Relaxed structures: Pd20Sb7 with Pt on 6 of 20 Pd sites

The cell and atoms relaxed within their starting symmetry. The learned potential PET-MAD chose the sites of any additives.

The crystal (Pd14Pt6Sb7), relaxed in r2SCAN:
{"group": "R3", "cell": {"a": 11.834, "c": 11.154}, "sites": [["Pd", "3a", 0, 0, 0.3772], ["Pd", "3a", 0, 0, 0.6232], ["Pd", "9b", 0.0199, 0.2389, 0.4532], ["Pd", "9b", 0.0361, 0.1865, 0.1904], ["Pd", "9b", 0.1312, 0.7126, 0.7246], ["Pd", "9b", 0.1806, 0.7044, 0.474], ["Pt", "9b", 0.0471, 0.2499, 0.9417], ["Pt", "9b", 0.113, 0.6865, 0.2148], ["Sb", "3a", 0, 0, 0.9982], ["Sb", "9b", 0.0404, 0.2323, 0.6879], ["Sb", "9b", 0.1406, 0.7056, 0.9805]]}
